Relaxed point defects in Bi14SO24 (Cm)

Each is one defect in a periodic cell, named by the atoms that it adds and removes. Nearby atoms may have rearranged, and its site needn't be the most stable one. Unless it was free, the lattice is the bulk crystal's, which may come from another functional.

Pb in place of one Bi atom (Bi27O48PbS2, charge -1), loosely relaxed in r2SCAN:
78
Lattice="-0.0126 8.6251 -6.1657 0.0126 8.6251 6.1657 12.3266 0 -0.004" pbc="T T T"
Bi 12.227 8.625 -6.167
Pb 8.566 8.615 -5.541
O 3.525 8.621 -5.394
O 0.438 7.281 -4.448
O 0.437 9.964 -4.446
Bi 10.822 5.941 -4.078
S 4.301 8.625 -4.123
O 5.134 9.84 -4.055
Bi 10.801 11.302 -4.081
O 5.133 7.41 -4.047
O 8.987 7.219 -3.658
O 8.98 10.025 -3.66
O 2.769 4.224 -3.017
O 8.903 4.378 -3.041
O 3.344 8.628 -2.978
O 8.908 12.857 -3.04
O 2.759 13.015 -3.018
Bi 7.251 5.704 -2.937
Bi 7.25 11.54 -2.931
Bi 0.689 8.622 -2.663
O 11.232 7.271 -2.181
O 11.234 9.982 -2.18
O 5.724 4.238 -2.091
O 11.968 4.394 -2.066
O 11.961 12.862 -2.054
O 5.728 13.01 -2.094
Bi 9.457 8.626 -1.955
Bi 9.734 2.879 -1.589
Bi 3.583 5.724 -1.579
Bi 3.587 11.516 -1.586
Bi 9.731 14.358 -1.588
O 7.747 2.171 -1.152
O 7.75 15.073 -1.143
O 1.655 2.102 -1.018
O 1.642 6.541 -1.017
O 7.755 6.513 -0.98
O 1.642 10.71 -1.018
O 7.748 10.726 -0.976
O 1.67 15.143 -1.022
Bi 5.854 2.943 -0.43
Bi 12.054 5.704 -0.427
Bi 12.046 11.542 -0.418
Bi 5.861 14.302 -0.431
Bi 6.192 8.62 0.028
O 9.804 4.218 0.054
O 3.668 4.405 0.072
O 3.66 12.833 0.072
O 9.813 13.019 0.054
O 10.515 1.373 0.209
O 4.383 7.286 0.21
O 4.382 9.954 0.212
O 10.519 15.864 0.206
Bi 2.643 8.62 0.643
O 9.674 8.621 0.797
Bi 2.233 2.9 0.894
Bi 8.396 5.703 0.918
Bi 8.394 11.541 0.917
Bi 2.236 14.351 0.9
O 0.626 4.26 1.016
O 6.744 4.389 1.023
O 6.74 12.852 1.021
O 0.62 12.997 1.016
O 6.611 7.275 1.762
O 6.61 9.965 1.761
Bi 4.706 5.886 2.134
O 11.298 7.413 2.129
S 10.458 8.624 2.061
O 11.294 9.839 2.125
Bi 4.696 11.356 2.135
O 2.837 7.268 2.415
O 2.829 9.978 2.413
Bi 1.082 5.668 3.222
O 9.507 8.625 3.211
Bi 1.086 11.58 3.227
Bi 6.85 8.624 3.549
O 5.026 7.26 3.995
O 5.029 9.985 3.996
Bi 3.261 8.624 4.224

Pb in place of one Bi atom (Bi27O48PbS2, charge +1), loosely relaxed in r2SCAN:
78
Lattice="-0.0126 8.6251 -6.1657 0.0126 8.6251 6.1657 12.3266 0 -0.004" pbc="T T T"
Pb 8.831 8.625 -5.677
O 3.356 8.628 -5.354
O 0.443 7.283 -4.418
O 0.439 9.966 -4.416
Bi 10.764 5.917 -4.144
O 5.001 7.404 -4.062
S 4.174 8.625 -4.103
O 5.01 9.841 -4.064
Bi 10.765 11.329 -4.139
O 8.909 7.266 -3.901
O 8.91 9.982 -3.896
O 2.713 4.244 -3.023
O 8.922 4.408 -3.024
O 8.922 12.841 -3.02
O 2.711 13.001 -3.022
Bi 7.211 5.641 -2.939
O 3.248 8.63 -2.932
Bi 7.211 11.608 -2.938
Bi 0.603 8.622 -2.642
O 11.121 7.249 -2.239
O 11.122 10.001 -2.234
O 5.987 3.992 -2.098
Bi 9.377 8.624 -2.052
O 5.982 13.253 -2.095
O 11.795 4.187 -1.988
O 11.798 13.054 -1.994
Bi 9.784 2.864 -1.615
Bi 3.541 5.693 -1.571
Bi 3.542 11.556 -1.57
Bi 9.781 14.388 -1.617
O 1.622 2.066 -0.998
O 1.601 6.404 -1.02
O 7.784 6.529 -1.029
O 7.782 10.722 -1.027
O 1.606 10.844 -1.009
O 1.618 15.182 -0.998
O 7.85 1.552 -0.733
O 7.851 15.694 -0.738
Bi 11.989 5.632 -0.431
Bi 11.992 11.616 -0.431
Bi 5.785 2.877 -0.315
Bi 5.783 14.372 -0.316
O 3.781 4.216 -0.036
Bi 6.13 8.625 0.024
O 3.78 13.034 -0.036
O 10.615 1.353 0.112
O 9.724 4.116 0.076
O 9.728 13.138 0.077
O 10.615 15.897 0.112
O 4.336 7.278 0.226
O 4.336 9.97 0.232
Bi 2.627 8.625 0.691
O 9.66 8.625 0.698
Bi 2.199 2.872 0.929
Bi 8.37 5.729 0.879
Bi 8.37 11.523 0.881
Bi 2.198 14.377 0.929
O 0.571 4.235 1.025
O 6.732 4.385 1.015
O 6.734 12.868 1.017
O 0.57 13.016 1.026
O 6.607 7.25 1.728
O 6.607 10.002 1.729
O 11.273 7.403 2.043
S 10.443 8.624 1.966
O 11.285 9.837 2.038
Bi 4.771 5.933 2.187
Bi 4.77 11.317 2.189
O 2.838 7.276 2.455
O 2.833 9.974 2.456
O 9.49 8.63 3.116
Bi 1.088 5.727 3.22
Bi 1.089 11.519 3.219
Bi 6.897 8.625 3.593
O 5.053 7.262 4.028
O 5.051 9.986 4.028
Bi 3.278 8.624 4.248
Bi 0.105 8.626 6.16

Cu in place of one Bi atom (Bi27CuO48S2, charge -2), loosely relaxed in r2SCAN:
78
Lattice="-0.0126 8.6251 -6.1657 0.0126 8.6251 6.1657 12.3266 0 -0.004" pbc="T T T"
O 3.481 8.615 -5.379
Cu 9.29 8.625 -5.136
O 0.437 7.28 -4.45
O 0.436 9.962 -4.453
Bi 10.771 5.911 -4.131
S 4.25 8.622 -4.103
Bi 10.755 11.337 -4.126
O 5.074 7.404 -4.018
O 5.078 9.838 -4.034
O 8.948 7.182 -3.71
O 8.938 10.07 -3.699
O 8.862 4.337 -3.054
O 8.863 12.897 -3.052
O 2.751 4.228 -3.019
Bi 7.257 5.713 -2.954
O 3.29 8.632 -2.961
Bi 7.25 11.525 -2.956
O 2.753 13.009 -3.021
Bi 0.663 8.626 -2.673
O 11.213 7.262 -2.196
O 11.209 9.983 -2.196
O 5.703 4.215 -2.078
O 11.963 4.359 -2.057
O 11.957 12.889 -2.066
O 5.702 13.042 -2.08
Bi 9.427 8.617 -2.013
Bi 9.681 2.777 -1.564
Bi 3.597 5.713 -1.581
Bi 3.587 11.534 -1.575
Bi 9.686 14.466 -1.565
O 7.696 2.071 -1.166
O 7.698 15.172 -1.158
O 1.682 2.11 -1.024
O 1.636 6.52 -1.005
O 7.75 6.515 -0.988
O 1.637 10.719 -1.006
O 7.731 10.728 -0.982
O 1.688 15.138 -1.028
Bi 12.041 5.704 -0.451
Bi 12.047 11.55 -0.46
Bi 5.847 2.913 -0.418
Bi 5.846 14.336 -0.415
O 9.735 4.142 0.068
O 3.668 4.391 0.07
Bi 6.223 8.623 0.072
O 3.662 12.848 0.08
O 9.743 13.091 0.06
O 10.56 1.409 0.162
O 4.416 7.283 0.206
O 4.416 9.96 0.21
O 10.568 15.824 0.153
Bi 2.687 8.62 0.639
O 9.658 8.619 0.743
Bi 2.223 2.891 0.913
Bi 8.394 5.695 0.917
Bi 8.393 11.551 0.917
Bi 2.218 14.35 0.903
O 0.632 4.278 1.015
O 6.719 4.412 1.009
O 6.724 12.84 1.009
O 0.622 12.974 1.015
O 6.636 7.27 1.801
O 6.631 9.97 1.802
S 10.449 8.627 2.001
O 11.291 7.417 2.072
O 11.285 9.841 2.061
Bi 4.734 11.346 2.149
Bi 4.747 5.897 2.154
O 2.849 7.272 2.407
O 2.847 9.975 2.407
Bi 1.083 5.667 3.22
O 9.505 8.629 3.157
Bi 1.075 11.569 3.217
Bi 6.891 8.626 3.635
O 5.024 7.266 4.017
O 5.021 9.983 4.02
Bi 3.259 8.621 4.215
Bi 12.276 8.622 6.145

Cu in place of one Bi atom (Bi27CuO48S2), loosely relaxed in r2SCAN:
78
Lattice="-0.0126 8.6251 -6.1657 0.0126 8.6251 6.1657 12.3266 0 -0.004" pbc="T T T"
Bi 0.038 8.617 -6.15
O 3.453 8.62 -5.37
Cu 9.578 8.622 -4.998
O 0.438 7.276 -4.418
O 0.43 9.967 -4.419
S 4.234 8.625 -4.097
Bi 10.854 5.833 -4.029
O 5.056 7.404 -4.017
O 5.06 9.845 -4.029
Bi 10.844 11.406 -4.028
O 9.017 7.328 -3.821
O 9.011 9.912 -3.819
O 8.962 4.415 -3.007
Bi 7.233 5.67 -2.966
O 3.271 8.632 -2.951
Bi 7.234 11.576 -2.963
O 8.958 12.835 -3.009
O 2.727 13.02 -3.018
Bi 0.661 8.621 -2.629
O 11.168 7.253 -2.169
O 11.169 9.99 -2.167
O 5.747 4.284 -2.086
O 11.953 4.438 -2.125
O 11.948 12.809 -2.123
O 5.75 12.965 -2.088
Bi 9.407 8.622 -1.919
Bi 9.687 2.813 -1.558
Bi 3.543 5.734 -1.597
Bi 3.549 11.507 -1.6
Bi 9.684 14.423 -1.554
O 7.699 2.13 -1.235
O 7.699 15.118 -1.232
O 1.572 2.089 -0.99
O 1.604 6.543 -0.989
O 7.821 6.511 -1.031
O 1.606 10.704 -0.991
O 7.817 10.733 -1.028
O 1.574 15.154 -0.99
Bi 5.854 2.938 -0.443
Bi 12.017 5.695 -0.429
Bi 12.009 11.548 -0.426
Bi 5.86 14.306 -0.445
O 3.651 4.398 0.043
Bi 6.176 8.622 0.026
O 3.646 12.846 0.042
O 9.781 4.153 0.09
O 9.788 13.09 0.092
O 10.498 1.292 0.225
O 4.369 7.286 0.213
O 4.368 9.955 0.22
O 10.501 15.952 0.229
Bi 2.625 8.62 0.654
O 9.651 8.618 0.725
Bi 2.225 2.914 0.902
Bi 8.395 5.717 0.895
Bi 8.399 11.531 0.893
Bi 2.224 14.334 0.906
O 0.57 4.231 1.028
O 6.764 4.379 1.023
O 6.766 12.868 1.026
O 0.572 13.013 1.027
O 6.615 7.276 1.743
O 6.616 9.969 1.742
S 10.444 8.623 1.989
O 11.281 9.837 2.045
Bi 4.709 5.913 2.112
O 11.279 7.409 2.054
Bi 4.697 11.332 2.116
O 2.838 7.267 2.424
O 2.828 9.979 2.424
O 9.493 8.628 3.138
O 2.747 12.846 3.144
Bi 1.057 5.684 3.228
Bi 1.064 11.564 3.23
Bi 6.899 8.625 3.57
O 5.036 7.251 3.993
O 5.035 9.991 3.991
Bi 3.293 8.622 4.222

Cu in place of one Bi atom (Bi27CuO48S2, charge -4), loosely relaxed in r2SCAN:
78
Lattice="-0.0126 8.6251 -6.1657 0.0126 8.6251 6.1657 12.3266 0 -0.004" pbc="T T T"
O 3.54 8.587 -5.543
Cu 9.32 8.615 -5.177
O 0.472 7.281 -4.443
O 0.47 9.956 -4.447
S 4.273 8.632 -4.251
O 5.101 9.85 -4.185
Bi 10.819 5.895 -4.122
O 5.106 7.425 -4.105
Bi 10.783 11.351 -4.12
O 8.994 7.214 -3.719
O 8.976 10.039 -3.708
O 2.682 4.323 -3.065
O 8.876 4.361 -3.058
O 3.285 8.669 -3.14
O 2.671 12.916 -3.07
O 8.883 12.867 -3.059
Bi 7.278 5.74 -2.935
Bi 7.269 11.505 -2.931
Bi 0.689 8.632 -2.661
O 11.241 7.265 -2.211
O 11.237 9.979 -2.205
O 11.919 4.384 -2.081
O 11.916 12.873 -2.074
O 5.7 4.377 -2.003
Bi 9.457 8.618 -1.997
O 5.709 12.898 -2.002
Bi 9.671 2.796 -1.551
Bi 3.633 5.811 -1.594
Bi 3.629 11.438 -1.599
Bi 9.682 14.442 -1.547
O 7.668 2.138 -1.159
O 1.654 2.127 -1.051
O 1.675 15.118 -1.057
O 7.68 15.114 -1.136
O 1.618 6.545 -0.984
O 7.941 6.495 -1.003
O 1.623 10.697 -1
O 7.91 10.742 -0.997
Bi 5.807 2.96 -0.451
Bi 12.042 5.733 -0.45
Bi 12.039 11.516 -0.451
Bi 5.82 14.3 -0.445
O 3.62 4.457 0.048
O 9.764 4.12 0.127
O 4.764 7.032 0.061
Bi 6.275 8.624 0.08
O 4.755 10.208 0.054
O 3.614 12.777 0.055
O 9.775 13.097 0.111
O 10.628 15.811 0.136
O 10.603 1.4 0.152
Bi 2.095 8.615 0.545
Bi 2.228 2.922 0.886
O 9.6 8.599 0.894
Bi 2.237 14.325 0.883
O 0.599 4.257 0.989
O 6.758 4.366 1.026
Bi 8.412 5.684 0.96
Bi 8.407 11.561 0.953
O 6.76 12.888 1.028
O 0.598 12.997 0.989
O 6.674 7.284 1.867
O 6.658 9.954 1.866
Bi 4.723 5.95 1.979
Bi 4.704 11.295 1.969
S 10.302 8.646 2.199
O 2.835 7.208 2.265
O 11.082 9.89 2.305
O 2.829 10.034 2.26
O 11.13 7.445 2.376
Bi 1.08 5.656 3.183
Bi 1.084 11.594 3.187
O 9.293 8.66 3.305
Bi 6.824 8.633 3.69
O 4.952 7.251 3.988
O 4.947 9.999 3.994
Bi 3.22 8.617 4.05
Bi 12.329 8.622 6.139

Cu in place of one Bi atom (Bi27CuO48S2, charge -3, atomic moments summing to 0.7 μB), loosely relaxed in r2SCAN:
78
Lattice="-0.0126 8.6251 -6.1657 0.0126 8.6251 6.1657 12.3266 0 -0.004" pbc="T T T"
O 3.529 8.587 -5.472
Cu 9.289 8.618 -5.179
O 0.45 7.284 -4.456
O 0.45 9.957 -4.46
S 4.274 8.624 -4.183
Bi 10.793 5.903 -4.132
O 5.098 7.41 -4.051
O 5.104 9.84 -4.123
Bi 10.77 11.345 -4.131
O 8.98 7.2 -3.718
O 8.964 10.052 -3.71
O 8.877 4.354 -3.062
O 3.293 8.66 -3.063
O 8.88 12.878 -3.061
O 2.703 4.284 -3.045
O 2.699 12.957 -3.049
Bi 7.269 5.721 -2.948
Bi 7.26 11.523 -2.948
Bi 0.677 8.63 -2.679
O 11.233 7.266 -2.203
O 11.229 9.979 -2.204
O 11.954 4.39 -2.057
O 11.947 12.863 -2.059
O 5.701 4.332 -2.018
Bi 9.444 8.618 -2.002
O 5.707 12.937 -2.017
Bi 9.669 2.798 -1.563
Bi 3.622 5.755 -1.594
Bi 3.62 11.492 -1.598
Bi 9.674 14.446 -1.563
O 7.682 2.106 -1.172
O 7.688 15.146 -1.157
O 1.674 2.113 -1.039
O 7.85 6.516 -1.006
O 1.639 6.569 -0.962
O 1.643 10.679 -0.976
O 7.831 10.728 -1.003
O 1.681 15.132 -1.042
Bi 12.048 11.52 -0.451
Bi 5.829 2.943 -0.444
Bi 12.047 5.732 -0.449
Bi 5.833 14.317 -0.441
O 10.581 1.408 0.147
O 9.751 4.132 0.095
O 3.635 4.428 0.061
O 4.556 7.146 0.135
Bi 6.199 8.622 0.05
O 4.551 10.097 0.131
O 3.632 12.811 0.065
O 9.758 13.098 0.083
O 10.599 15.813 0.137
Bi 2.313 8.62 0.609
O 9.678 8.597 0.797
Bi 2.224 2.905 0.896
Bi 8.395 5.693 0.924
Bi 8.395 11.554 0.921
Bi 2.228 14.339 0.891
O 0.616 4.269 0.994
O 6.737 4.389 1.016
O 6.741 12.866 1.013
O 0.613 12.981 0.996
O 6.655 7.28 1.806
O 6.641 9.961 1.805
Bi 4.72 5.938 2.018
Bi 4.708 11.307 2.011
S 10.392 8.643 2.098
O 11.184 9.882 2.189
O 2.822 7.24 2.321
O 11.236 7.448 2.253
O 2.822 10.007 2.32
Bi 1.079 5.655 3.212
O 9.389 8.652 3.206
Bi 1.077 11.593 3.215
Bi 6.858 8.63 3.637
O 4.988 7.261 3.984
O 4.986 9.992 3.993
Bi 3.25 8.623 4.13
Bi 12.299 8.622 6.137

Cu in place of one Bi atom (Bi27CuO48S2, charge -1, atomic moments summing to 1 μB), loosely relaxed in r2SCAN:
78
Lattice="-0.0126 8.6251 -6.1657 0.0126 8.6251 6.1657 12.3266 0 -0.004" pbc="T T T"
O 3.474 8.616 -5.377
Cu 9.46 8.62 -5.048
O 0.43 7.283 -4.442
O 0.427 9.96 -4.443
Bi 10.788 5.881 -4.085
S 4.248 8.624 -4.103
Bi 10.777 11.365 -4.084
O 5.07 7.404 -4.018
O 5.077 9.841 -4.036
O 8.981 7.265 -3.758
O 8.977 9.977 -3.76
O 2.745 4.225 -3.021
O 8.916 4.378 -3.029
Bi 7.251 5.694 -2.958
O 3.287 8.634 -2.96
Bi 7.248 11.547 -2.956
O 8.917 12.86 -3.026
O 2.741 13.012 -3.022
Bi 0.667 8.624 -2.648
O 11.193 7.262 -2.185
O 11.192 9.985 -2.184
O 5.73 4.254 -2.084
O 11.957 4.394 -2.086
O 11.951 12.857 -2.085
O 5.734 12.998 -2.087
Bi 9.418 8.622 -1.954
Bi 9.684 2.796 -1.554
Bi 3.57 5.721 -1.59
Bi 3.568 11.519 -1.591
Bi 9.684 14.446 -1.554
O 7.698 2.098 -1.197
O 7.698 15.146 -1.193
O 1.625 2.096 -1.012
O 1.62 6.528 -1.003
O 7.796 6.508 -1.008
O 1.62 10.717 -1.006
O 7.788 10.737 -1.005
O 1.633 15.146 -1.015
Bi 5.852 2.929 -0.434
Bi 12.032 5.699 -0.439
Bi 12.03 11.549 -0.44
Bi 5.852 14.319 -0.433
Bi 6.203 8.621 0.044
O 9.757 4.141 0.089
O 3.659 4.394 0.056
O 3.654 12.845 0.058
O 9.764 13.1 0.087
O 10.527 1.346 0.201
O 4.394 7.286 0.209
O 4.394 9.955 0.214
O 10.529 15.894 0.2
Bi 2.647 8.62 0.637
O 9.647 8.618 0.751
Bi 2.218 2.902 0.896
Bi 8.393 5.697 0.906
Bi 8.394 11.55 0.907
Bi 2.22 14.345 0.896
O 0.6 4.252 1.021
O 6.737 4.393 1.019
O 6.74 12.856 1.018
O 0.599 12.996 1.02
O 6.626 7.274 1.769
O 6.623 9.968 1.769
S 10.444 8.626 2.009
Bi 4.726 5.906 2.126
O 11.282 7.414 2.075
O 11.278 9.841 2.062
Bi 4.713 11.338 2.127
O 2.844 7.271 2.408
O 2.838 9.975 2.408
Bi 1.068 5.675 3.22
O 9.5 8.63 3.165
Bi 1.067 11.567 3.222
Bi 6.891 8.625 3.601
O 5.027 7.258 4.001
O 5.027 9.988 4.002
Bi 3.269 8.622 4.217
Bi 12.331 8.622 6.142

Mg in place of one Bi atom (Bi27MgO48S2, charge -1), loosely relaxed in r2SCAN:
78
Lattice="-0.0126 8.6251 -6.1657 0.0126 8.6251 6.1657 12.3266 0 -0.004" pbc="T T T"
Bi 12.241 8.605 -6.088
Bi 8.744 8.609 -5.408
O 3.504 8.688 -5.4
O 0.38 7.249 -4.367
O 0.369 9.965 -4.335
S 4.276 8.523 -4.137
O 5.407 9.47 -4.114
Bi 10.879 5.891 -3.977
O 4.769 7.132 -4.036
Bi 10.837 11.417 -3.786
O 8.969 7.246 -3.657
O 8.982 9.955 -3.64
O 8.836 4.334 -2.983
O 3.367 8.801 -2.986
Bi 7.21 5.669 -2.899
Bi 7.186 11.519 -2.878
O 8.91 12.768 -2.936
O 2.624 13.026 -2.944
Bi 0.642 8.746 -2.513
O 11.947 4.484 -2.09
O 11.181 7.292 -2.114
O 11.82 12.803 -2.1
O 5.792 13.051 -2.09
O 5.717 4.263 -2.009
O 11.181 10.066 -1.975
Bi 9.432 8.625 -1.846
Bi 3.524 5.682 -1.567
Bi 3.411 11.426 -1.579
Bi 9.688 2.87 -1.489
Bi 9.735 14.269 -1.487
O 1.517 10.622 -1.054
O 1.582 2.067 -1.009
O 7.743 2.065 -1.013
O 7.777 6.516 -0.951
O 1.453 15.094 -0.982
O 7.782 15.127 -0.961
O 1.62 6.53 -0.885
O 7.72 10.694 -0.941
Mg 12.149 11.614 -0.489
Bi 5.823 2.92 -0.391
Bi 12.006 5.725 -0.37
Bi 5.875 14.299 -0.402
Bi 6.084 8.6 0.009
O 9.758 4.242 0.108
O 3.632 4.336 0.07
O 3.554 12.69 0.143
O 9.834 12.936 0.104
O 10.447 1.281 0.205
O 4.327 7.215 0.19
O 4.315 9.938 0.21
O 10.475 15.864 0.248
Bi 2.514 8.546 0.648
O 9.934 8.476 0.765
Bi 2.162 2.858 0.894
Bi 8.34 5.697 0.947
Bi 2.085 14.244 0.921
O 0.545 4.211 1.031
Bi 8.384 11.525 0.952
O 0.505 12.861 1.04
O 6.717 4.354 1.06
O 11.375 10.399 1.062
O 6.743 12.866 1.056
O 12.266 8.167 1.343
S 11.07 9.023 1.551
O 6.526 9.926 1.737
O 6.519 7.255 1.753
Bi 4.556 11.35 2.02
Bi 4.634 5.889 2.146
O 2.815 7.267 2.436
O 2.75 9.991 2.421
O 10.719 9.068 2.974
O 2.668 12.809 3.134
Bi 0.957 11.556 3.168
Bi 0.932 5.64 3.257
Bi 6.735 8.635 3.523
O 5.016 7.274 4.011
O 4.998 9.95 4.01
Bi 3.208 8.644 4.222

Mg in place of one Bi atom (Bi27MgO48S2, charge +1), loosely relaxed in r2SCAN:
78
Lattice="-0.0126 8.6251 -6.1657 0.0126 8.6251 6.1657 12.3266 0 -0.004" pbc="T T T"
O 3.553 8.815 -5.494
Bi 8.668 8.674 -5.375
O 0.327 7.307 -4.458
O 0.343 10.066 -4.429
S 4.27 8.488 -4.226
O 5.564 9.19 -4.177
O 4.473 7.023 -4.139
Bi 10.822 6.004 -4.037
Bi 10.763 11.476 -3.898
O 8.998 7.358 -3.583
O 9.022 10.012 -3.572
O 3.407 8.921 -3.084
O 8.77 4.395 -2.994
O 8.89 12.803 -2.961
O 2.734 12.944 -3.038
Bi 7.178 11.551 -2.886
Bi 7.179 5.76 -2.848
Bi 0.696 8.825 -2.636
O 11.923 12.983 -2.261
O 5.85 13.177 -2.161
O 11.929 4.493 -2.131
O 11.227 7.385 -2.124
O 5.705 4.319 -2.014
O 11.261 10.217 -1.956
Bi 9.509 8.728 -1.802
Bi 3.487 5.709 -1.634
Bi 3.574 11.394 -1.612
Bi 9.632 2.905 -1.522
Bi 9.657 14.402 -1.51
O 1.649 10.619 -1.175
O 1.405 15.107 -1.154
O 7.713 2.097 -0.996
O 1.483 2.211 -1.007
O 1.601 6.635 -0.97
O 7.816 6.599 -0.945
O 7.652 10.753 -0.939
O 7.716 15.248 -0.931
Mg 0.012 11.682 -0.779
Bi 11.999 5.824 -0.482
Bi 5.78 2.947 -0.408
Bi 5.808 14.353 -0.407
Bi 12.171 0.062 -0.005
O 3.627 4.356 -0.002
Bi 6.059 8.637 0.018
O 3.604 12.759 0.049
O 9.752 4.231 0.102
O 9.748 13.047 0.084
O 10.384 1.358 0.243
O 4.298 10.022 0.154
O 10.381 15.94 0.235
O 4.291 7.314 0.305
Bi 2.444 8.593 0.622
Bi 2.032 14.172 0.812
Bi 2.188 2.928 0.897
Bi 8.348 11.63 0.93
O 0.495 12.736 0.875
Bi 8.377 5.763 0.96
O 6.655 12.903 1.01
O 6.635 4.516 1.058
O 0.722 4.541 1.196
O 9.999 8.303 1.299
O 12.298 9.033 1.379
O 6.604 7.272 1.75
O 6.447 9.953 1.758
Bi 4.825 5.832 2.049
Bi 4.582 11.372 2.003
S 11.231 8.313 2.102
O 11.644 6.847 2.261
O 2.369 7.164 2.411
O 2.828 9.924 2.4
O 2.596 12.917 3.037
Bi 1.111 5.591 3.135
Bi 0.922 11.59 3.157
O 11.01 8.88 3.438
Bi 6.676 8.684 3.55
O 4.89 7.374 3.827
O 4.953 10.037 4.093
Bi 3.154 8.678 4.222

Mg in place of one Bi atom (Bi27MgO48S2, atomic moments summing to 0.9 μB), loosely relaxed in r2SCAN:
78
Lattice="-0.0126 8.6251 -6.1657 0.0126 8.6251 6.1657 12.3266 0 -0.004" pbc="T T T"
Bi 12.281 8.6 -6.074
Bi 8.773 8.604 -5.413
O 3.425 8.714 -5.388
O 0.541 7.122 -4.369
O 0.343 9.903 -4.321
O 4.526 7.012 -4.065
S 4.177 8.455 -4.132
O 5.391 9.288 -4.077
Bi 10.842 5.873 -3.941
Bi 10.826 11.422 -3.768
O 8.959 7.234 -3.652
O 8.998 9.949 -3.647
O 8.835 4.358 -2.99
O 3.297 8.78 -2.964
O 2.642 13.016 -2.957
Bi 7.195 5.677 -2.891
Bi 7.185 11.519 -2.878
O 8.922 12.758 -2.924
Bi 0.677 8.773 -2.473
O 11.926 4.471 -2.074
O 11.194 7.304 -2.148
O 11.819 12.804 -2.122
O 5.808 13.065 -2.089
O 5.717 4.263 -1.996
O 11.176 10.096 -1.941
Bi 9.437 8.63 -1.849
Bi 3.41 11.43 -1.572
Bi 9.687 2.863 -1.485
Bi 3.511 5.749 -1.538
Bi 9.75 14.259 -1.48
O 1.503 10.629 -1.087
O 7.737 2.065 -1.004
O 1.56 2.167 -1.007
O 7.759 6.523 -0.95
O 1.529 15.063 -0.952
O 1.608 6.574 -0.857
O 7.727 10.682 -0.945
O 7.811 15.114 -0.925
Mg 12.073 11.562 -0.524
Bi 5.826 2.923 -0.381
Bi 11.987 5.751 -0.377
Bi 5.887 14.308 -0.389
Bi 6.088 8.603 -0.009
O 10.472 1.263 0.148
O 9.755 4.245 0.106
O 3.608 4.346 0.06
O 9.838 12.907 0.097
O 4.316 7.235 0.169
O 4.329 9.972 0.217
O 3.534 12.722 0.162
O 10.541 15.862 0.32
Bi 2.51 8.571 0.683
O 9.942 8.429 0.776
Bi 2.17 2.907 0.903
Bi 8.337 5.702 0.945
O 11.384 10.359 1.04
Bi 8.383 11.511 0.954
O 0.431 12.794 1.011
O 6.713 12.822 1.043
Bi 1.99 14.15 0.953
O 0.573 4.304 1.119
O 6.711 4.364 1.078
O 12.279 8.13 1.324
S 11.084 8.988 1.546
O 6.516 7.273 1.743
O 6.506 9.934 1.745
Bi 4.633 11.339 2.012
Bi 4.664 5.901 2.156
O 2.838 7.284 2.447
O 2.772 10.018 2.449
O 10.758 9.055 2.975
O 2.52 13.007 2.999
Bi 0.951 5.615 3.243
Bi 0.925 11.561 3.171
Bi 6.76 8.639 3.53
O 5.034 7.284 4.015
O 5.032 9.952 4.022
Bi 3.236 8.653 4.23

Zn in place of one Bi atom (Bi27O48S2Zn, charge -1), loosely relaxed in r2SCAN:
78
Lattice="-0.0126 8.6251 -6.1657 0.0126 8.6251 6.1657 12.3266 0 -0.004" pbc="T T T"
Bi 12.295 8.627 -6.113
Bi 8.786 8.672 -5.468
O 3.484 8.599 -5.415
O 0.422 7.271 -4.41
O 0.451 9.984 -4.39
S 4.29 8.606 -4.162
Bi 10.821 5.886 -4.078
O 5.101 7.375 -4.085
O 5.161 9.799 -4.142
Bi 10.896 11.409 -3.839
O 9.011 7.264 -3.711
O 8.96 9.981 -3.683
O 8.89 4.364 -3.019
O 3.364 8.657 -2.996
O 8.94 12.809 -2.966
O 2.708 12.993 -3.014
Bi 7.23 5.672 -2.929
Bi 7.233 11.548 -2.924
Bi 0.671 8.681 -2.588
O 11.881 12.834 -2.199
O 5.785 4.206 -2.094
O 11.946 4.396 -2.094
O 11.204 7.256 -2.129
O 11.204 9.99 -2.124
O 5.794 13.076 -2.113
Bi 9.469 8.624 -1.908
Bi 3.545 5.723 -1.606
Bi 3.594 11.478 -1.634
Bi 9.727 2.873 -1.545
Bi 9.729 14.364 -1.54
O 1.623 2.079 -1.052
O 1.687 10.62 -1.103
O 7.754 15.191 -1.074
O 7.79 2.079 -0.968
O 1.644 6.533 -0.969
O 7.753 6.522 -0.984
O 7.751 10.74 -0.977
O 1.473 15.074 -1.02
Zn 0.347 11.941 -0.691
Bi 5.85 2.936 -0.404
Bi 12.023 5.691 -0.433
Bi 5.866 14.324 -0.416
O 9.819 4.281 0.024
O 3.672 4.367 0.013
Bi 6.191 8.624 0.045
O 3.626 12.801 0.033
O 10.509 1.325 0.208
O 4.39 7.287 0.175
O 4.397 9.967 0.197
O 9.7 13.174 0.191
O 10.516 15.911 0.221
Bi 2.652 8.626 0.62
O 9.542 8.546 0.831
Bi 2.224 2.877 0.859
Bi 8.39 5.713 0.907
Bi 8.427 11.555 0.919
Bi 2.174 14.3 0.882
O 0.594 4.208 1.002
O 6.744 4.388 1.034
O 6.718 12.825 1.034
O 0.583 12.893 0.985
O 6.594 7.273 1.782
O 6.589 9.965 1.782
Bi 4.704 5.916 2.144
O 11.23 7.41 2.143
S 10.37 8.609 2.069
O 11.17 9.84 2.079
Bi 4.716 11.347 2.089
O 2.854 7.288 2.396
O 2.825 9.995 2.394
O 2.697 12.88 3.108
Bi 1.037 5.675 3.155
O 9.447 8.604 3.248
Bi 1.032 11.56 3.152
Bi 6.832 8.613 3.571
O 5.013 7.256 4.009
O 5.003 9.994 4.011
Bi 3.248 8.658 4.192
